Relaxed structures: Fd-3m SrPd2(100) on P63/mcm Zr5Ge3(10-10)

3 cells of SrPd2(100) on 2 of Zr5Ge3(10-10), with [011] along [0001]; the film is strained by +1.0% and −3.0% in the plane and +1.4% along its normal. The learned potential PET-MAD placed the film on the substrate, for up to three pairs of terminations. DFT then relaxed up to 6 Å on each side of the interface, with the rest of the substrate held and the rest of the film rigid, and the same atoms of each slab alone.

The interface (24 Ge, 36 Pd, 18 Sr and 40 Zr atoms), relaxed in r2SCAN+rVV10:
118
Lattice="5.5944 0 0 0 16.1231 0 0 0 38.4" pbc="T T F"
Zr 1.394 2.218 6.798
Ge 4.195 3.056 6.766
Ge 1.401 5.006 6.765
Zr 4.193 5.842 6.8
Zr 1.394 10.279 6.798
Ge 4.195 11.118 6.766
Ge 1.401 13.067 6.765
Zr 4.193 13.904 6.8
Zr 4.196 0.999 8.488
Zr 1.398 7.061 8.489
Zr 4.196 9.061 8.488
Zr 1.398 15.123 8.489
Zr 0 4.031 9.092
Zr 2.797 4.029 9.093
Zr 0 12.093 9.092
Zr 2.797 12.091 9.093
Ge 1.399 1.563 9.427
Ge 4.197 6.497 9.427
Ge 1.399 9.625 9.427
Ge 4.197 14.558 9.427
Ge 4.197 2.457 11.004
Ge 1.401 5.602 11.006
Ge 4.197 10.519 11.004
Ge 1.401 13.664 11.006
Zr 0 0 11.387
Zr 2.797 0 11.387
Zr 0 8.062 11.387
Zr 2.797 8.062 11.387
Zr 1.399 3.007 11.941
Zr 4.196 5.054 11.941
Zr 1.399 11.069 11.941
Zr 4.196 13.116 11.941
Ge 1.399 0.904 13.714
Zr 4.196 1.984 13.714
Zr 1.399 6.078 13.714
Ge 4.196 7.157 13.714
Ge 1.399 8.966 13.714
Zr 4.196 10.045 13.714
Zr 1.399 14.14 13.714
Ge 4.196 15.219 13.714
Zr 1.405 3.016 15.462
Zr 4.214 5.055 15.491
Zr 1.412 11.036 15.515
Zr 4.2 13.162 15.521
Zr 0.016 0.029 16.043
Zr 5.565 8.053 16.043
Zr 2.821 0.004 16.075
Zr 2.77 8.085 16.086
Ge 4.203 2.47 16.437
Ge 1.417 5.578 16.368
Ge 4.229 10.586 16.384
Ge 1.381 13.607 16.359
Ge 1.376 1.575 17.998
Ge 4.194 6.488 18.069
Ge 1.246 9.621 18.1
Ge 4.289 14.628 18.077
Zr 0.083 4.021 18.34
Zr 2.835 12.139 18.35
Zr 2.822 4.033 18.392
Zr 0.079 12.109 18.564
Zr 3.983 9.156 18.729
Zr 1.478 15.038 18.718
Zr 1.342 6.955 18.814
Zr 4.117 1.145 19.014
Pd 1.792 2.53 20.432
Pd 2.073 10.62 20.456
Pd 1.823 13.245 20.715
Pd 1.897 5.268 20.782
Pd 2.342 7.986 20.916
Pd 1.97 16.075 20.925
Sr 4.659 14.518 21.441
Sr 4.714 4.078 21.593
Sr 5.061 9.334 21.753
Pd 3.467 1.364 22.596
Pd 3.408 11.907 22.615
Pd 0.562 1.313 22.705
Pd 0.608 11.943 22.72
Pd 3.473 6.579 22.808
Pd 0.669 6.651 22.794
Sr 1.965 3.911 23.654
Sr 2.141 9.314 23.747
Sr 1.938 14.678 23.655
Pd 4.747 13.349 24.616
Pd 4.76 16.028 24.621
Pd 4.782 2.604 24.674
Pd 4.824 5.268 24.712
Pd 4.849 7.971 24.714
Pd 4.825 10.658 24.688
Sr 2.005 1.243 25.655
Sr 2.02 6.599 25.686
Sr 2.003 12.015 25.661
Pd 0.611 3.934 26.654
Pd 3.407 3.934 26.655
Pd 0.611 9.308 26.654
Pd 3.407 9.309 26.655
Pd 0.611 14.683 26.654
Pd 3.407 14.683 26.655
Sr 4.805 1.247 27.588
Sr 4.805 6.622 27.588
Sr 4.805 11.996 27.588
Pd 2.012 2.596 28.656
Pd 2.009 5.271 28.657
Pd 2.012 7.97 28.656
Pd 2.009 10.645 28.657
Pd 2.012 13.345 28.656
Pd 2.009 16.02 28.657
Sr 4.804 3.934 29.545
Sr 4.804 9.309 29.545
Sr 4.804 14.683 29.545
Pd 0.563 1.247 30.566
Pd 3.45 1.245 30.57
Pd 0.563 6.621 30.566
Pd 3.45 6.619 30.57
Pd 0.563 11.995 30.566
Pd 3.45 11.994 30.57
Sr 2.008 3.937 31.683
Sr 2.008 9.312 31.683
Sr 2.008 14.686 31.683

The strained slab of Fd-3m SrPd2(100) alone (36 Pd and 18 Sr atoms), relaxed in r2SCAN+rVV10:
54
Lattice="5.5944 0 0 0 16.1231 0 0 0 24" pbc="T T F"
Pd 2.022 2.598 6.615
Pd 2.022 5.284 6.616
Pd 2.022 7.972 6.614
Pd 2.021 10.659 6.615
Pd 2.022 13.347 6.615
Pd 2.022 16.033 6.615
Sr 4.819 3.949 6.961
Sr 4.817 9.32 6.963
Sr 4.818 14.688 6.96
Pd 0.593 1.255 8.477
Pd 3.449 1.254 8.477
Pd 0.594 6.629 8.477
Pd 3.449 6.629 8.477
Pd 0.593 12.004 8.477
Pd 3.449 12.003 8.476
Sr 2.021 3.94 9.325
Sr 2.02 9.315 9.325
Sr 2.02 14.691 9.324
Pd 4.818 2.616 10.384
Pd 4.818 5.266 10.384
Pd 4.818 7.99 10.384
Pd 4.818 10.641 10.384
Pd 4.818 13.365 10.384
Pd 4.818 16.015 10.384
Sr 2.02 1.253 11.346
Sr 2.02 6.627 11.346
Sr 2.02 12.003 11.346
Pd 0.623 3.941 12.359
Pd 3.419 3.941 12.359
Pd 0.623 9.315 12.359
Pd 3.419 9.315 12.359
Pd 0.623 14.689 12.359
Pd 3.419 14.69 12.359
Sr 4.817 1.254 13.293
Sr 4.817 6.628 13.293
Sr 4.817 12.003 13.293
Pd 2.024 2.603 14.361
Pd 2.021 5.277 14.362
Pd 2.024 7.977 14.361
Pd 2.021 10.652 14.362
Pd 2.024 13.351 14.361
Pd 2.021 16.026 14.362
Sr 4.816 3.941 15.25
Sr 4.816 9.315 15.25
Sr 4.816 14.69 15.25
Pd 0.575 1.253 16.271
Pd 3.462 1.251 16.275
Pd 0.575 6.628 16.271
Pd 3.462 6.626 16.275
Pd 0.575 12.002 16.271
Pd 3.462 12 16.275
Sr 2.02 3.944 17.387
Sr 2.02 9.318 17.387
Sr 2.02 14.693 17.387

The interface (24 Ge, 36 Pd, 18 Sr and 40 Zr atoms), relaxed in r2SCAN+rVV10:
118
Lattice="5.5944 0 0 0 16.1231 0 0 0 38.4" pbc="T T F"
Ge 4.195 2.456 6.706
Ge 1.397 5.614 6.706
Ge 4.195 10.518 6.706
Ge 1.397 13.675 6.706
Zr 0 0.009 7.055
Zr 2.799 0.002 7.056
Zr 0 8.07 7.055
Zr 2.799 8.063 7.056
Zr 1.401 3.02 7.572
Zr 4.196 5.054 7.56
Zr 1.401 11.081 7.572
Zr 4.196 13.116 7.56
Ge 1.399 0.918 9.371
Zr 4.194 2.017 9.416
Zr 1.397 6.045 9.415
Ge 4.197 7.144 9.369
Ge 1.399 8.98 9.371
Zr 4.194 10.079 9.416
Zr 1.397 14.106 9.415
Ge 4.197 15.206 9.369
Zr 1.397 3.014 11.153
Zr 4.194 5.05 11.152
Zr 1.397 11.075 11.153
Zr 4.194 13.111 11.152
Zr 0 0 11.717
Zr 2.797 0 11.717
Zr 0 8.062 11.717
Zr 2.797 8.062 11.717
Ge 4.196 2.468 12.097
Ge 1.399 5.594 12.097
Ge 4.196 10.529 12.097
Ge 1.399 13.656 12.097
Ge 1.399 1.563 13.663
Ge 4.196 6.498 13.663
Ge 1.399 9.625 13.663
Ge 4.196 14.56 13.663
Zr 0 4.031 14.044
Zr 2.797 4.031 14.044
Zr 0 12.092 14.044
Zr 2.797 12.092 14.044
Zr 4.197 1.002 14.586
Zr 1.397 7.059 14.585
Zr 4.21 9.087 14.588
Zr 1.384 15.098 14.587
Ge 4.205 3.062 16.349
Ge 1.388 5 16.349
Zr 1.441 10.089 16.342
Zr 4.154 14.096 16.341
Zr 1.403 2.007 16.379
Zr 4.192 6.056 16.378
Ge 4.284 11.174 16.38
Ge 1.31 13.012 16.38
Zr 4.205 9.089 18.193
Zr 1.398 15.102 18.187
Zr 4.159 1.115 18.389
Zr 1.445 6.95 18.384
Zr 2.796 4.034 18.553
Zr 5.591 4.031 18.552
Zr 2.797 12.096 18.558
Zr 5.593 12.091 18.847
Ge 1.42 9.608 18.987
Ge 4.188 14.581 18.984
Ge 1.243 1.573 19.136
Ge 4.364 6.495 19.131
Pd 2.796 0.027 20.633
Pd 2.819 8.033 20.633
Pd 2.904 2.641 20.817
Pd 2.742 5.417 20.822
Pd 2.821 10.742 20.822
Pd 2.819 13.441 20.828
Sr 5.547 9.284 21.631
Sr 0.083 14.896 21.625
Sr 0.025 4.03 21.753
Pd 1.387 12.101 22.724
Pd 4.255 12.08 22.721
Pd 1.471 1.317 22.774
Pd 4.274 1.319 22.773
Pd 1.363 6.739 22.775
Pd 4.164 6.745 22.778
Sr 2.773 9.416 23.712
Sr 2.861 14.766 23.711
Sr 2.82 4.028 23.75
Pd 0.046 2.688 24.718
Pd 5.591 5.37 24.719
Pd 5.588 8.071 24.732
Pd 0.012 10.741 24.701
Pd 0.03 13.441 24.701
Pd 0.049 16.111 24.73
Sr 2.831 1.329 25.695
Sr 2.806 6.729 25.695
Sr 2.819 12.091 25.69
Pd 1.421 4.029 26.694
Pd 4.217 4.029 26.694
Pd 1.421 9.404 26.694
Pd 4.217 9.404 26.694
Pd 1.421 14.778 26.694
Pd 4.217 14.778 26.694
Sr 0.021 1.343 27.627
Sr 0.021 6.717 27.627
Sr 0.021 12.091 27.627
Pd 2.822 2.691 28.695
Pd 2.819 5.366 28.696
Pd 2.822 8.066 28.695
Pd 2.819 10.74 28.696
Pd 2.822 13.44 28.695
Pd 2.819 16.115 28.696
Sr 0.02 4.03 29.585
Sr 0.02 9.404 29.585
Sr 0.02 14.778 29.585
Pd 1.373 1.342 30.606
Pd 4.26 1.34 30.61
Pd 1.373 6.716 30.606
Pd 4.26 6.715 30.61
Pd 1.373 12.091 30.606
Pd 4.26 12.089 30.61
Sr 2.818 4.032 31.722
Sr 2.818 9.407 31.722
Sr 2.818 14.781 31.722

The interface (24 Ge, 36 Pd, 18 Sr and 40 Zr atoms), relaxed in r2SCAN+rVV10:
118
Lattice="5.5944 0 0 0 16.1231 0 0 0 38.4" pbc="T T F"
Zr 4.196 1.087 6.958
Zr 1.399 6.982 6.957
Zr 4.196 9.148 6.958
Zr 1.399 15.044 6.957
Zr 2.801 4.033 7.355
Zr 5.593 4.032 7.354
Zr 2.801 12.095 7.355
Zr 5.593 12.094 7.354
Ge 1.402 1.574 7.613
Ge 4.201 6.493 7.617
Ge 1.402 9.635 7.613
Ge 4.201 14.554 7.617
Ge 4.196 2.502 9.342
Ge 1.4 5.562 9.342
Ge 4.196 10.564 9.342
Ge 1.4 13.623 9.342
Zr 0 0.003 9.641
Zr 2.797 0.001 9.642
Zr 0 8.065 9.641
Zr 2.797 8.062 9.642
Zr 1.398 2.999 10.249
Zr 1.398 11.06 10.249
Zr 4.195 5.065 10.25
Zr 4.195 13.126 10.25
Ge 1.399 0.904 12.004
Zr 4.196 1.984 12.004
Zr 1.399 6.078 12.004
Ge 4.196 7.157 12.004
Ge 1.399 8.966 12.004
Zr 4.196 10.045 12.004
Zr 1.399 14.14 12.004
Ge 4.196 15.219 12.004
Zr 1.399 3.007 13.777
Zr 4.196 5.054 13.777
Zr 1.399 11.069 13.777
Zr 4.196 13.116 13.777
Zr 0.001 0.017 14.316
Zr 2.793 0.011 14.291
Zr 2.797 8.059 14.345
Zr 5.594 8.06 14.346
Ge 4.183 2.474 14.705
Ge 1.408 5.601 14.732
Ge 4.188 10.52 14.726
Ge 1.406 13.664 14.702
Ge 4.178 14.557 16.195
Ge 1.413 1.594 16.255
Ge 4.209 6.504 16.307
Ge 1.383 9.617 16.303
Zr 0.015 4.017 16.645
Zr 5.585 12.112 16.637
Zr 2.815 4.044 16.706
Zr 2.791 12.094 16.685
Zr 4.185 0.991 17.18
Zr 1.377 15.165 17.174
Zr 1.39 7.051 17.311
Zr 4.189 9.073 17.305
Zr 4.124 14.097 18.836
Ge 4.293 3 18.922
Zr 1.341 10.327 18.941
Ge 1.351 13.184 18.892
Zr 1.595 1.907 18.991
Ge 1.273 4.907 18.965
Zr 4.236 5.89 18.983
Ge 4.269 11.174 18.992
Pd 5.068 0.329 19.821
Pd 2.265 15.588 20.055
Pd 2.378 6.881 20.386
Pd 3.021 9.463 20.586
Pd 2.788 4.068 20.685
Pd 2.794 12.278 20.677
Sr 5.536 8.235 21.364
Sr 5.591 13.593 21.643
Sr 5.499 2.997 21.696
Pd 3.969 0.183 22.397
Pd 1.187 0.255 22.43
Pd 4.138 5.644 22.478
Pd 1.33 10.866 22.523
Pd 1.328 5.558 22.55
Pd 4.164 10.943 22.582
Sr 2.688 2.827 23.54
Sr 2.724 8.242 23.493
Sr 2.741 13.68 23.5
Pd 5.442 1.545 24.475
Pd 5.487 4.252 24.51
Pd 5.521 6.94 24.478
Pd 5.508 9.594 24.506
Pd 5.542 12.299 24.497
Pd 5.477 15.001 24.459
Sr 2.676 0.192 25.495
Sr 2.708 5.58 25.469
Sr 2.708 10.95 25.462
Pd 1.302 2.891 26.465
Pd 4.098 2.892 26.466
Pd 1.302 8.266 26.465
Pd 4.098 8.266 26.466
Pd 1.302 13.64 26.465
Pd 4.098 13.64 26.466
Sr 5.496 0.205 27.399
Sr 5.496 5.579 27.399
Sr 5.496 10.953 27.399
Pd 2.703 1.554 28.467
Pd 2.7 4.228 28.468
Pd 2.703 6.928 28.467
Pd 2.7 9.603 28.468
Pd 2.703 12.302 28.467
Pd 2.7 14.977 28.468
Sr 5.495 2.892 29.356
Sr 5.495 8.266 29.356
Sr 5.495 13.641 29.356
Pd 1.254 0.204 30.378
Pd 4.141 0.202 30.381
Pd 1.254 5.579 30.378
Pd 4.141 5.577 30.381
Pd 1.254 10.953 30.378
Pd 4.141 10.951 30.381
Sr 2.699 2.895 31.494
Sr 2.699 8.269 31.494
Sr 2.699 13.643 31.494
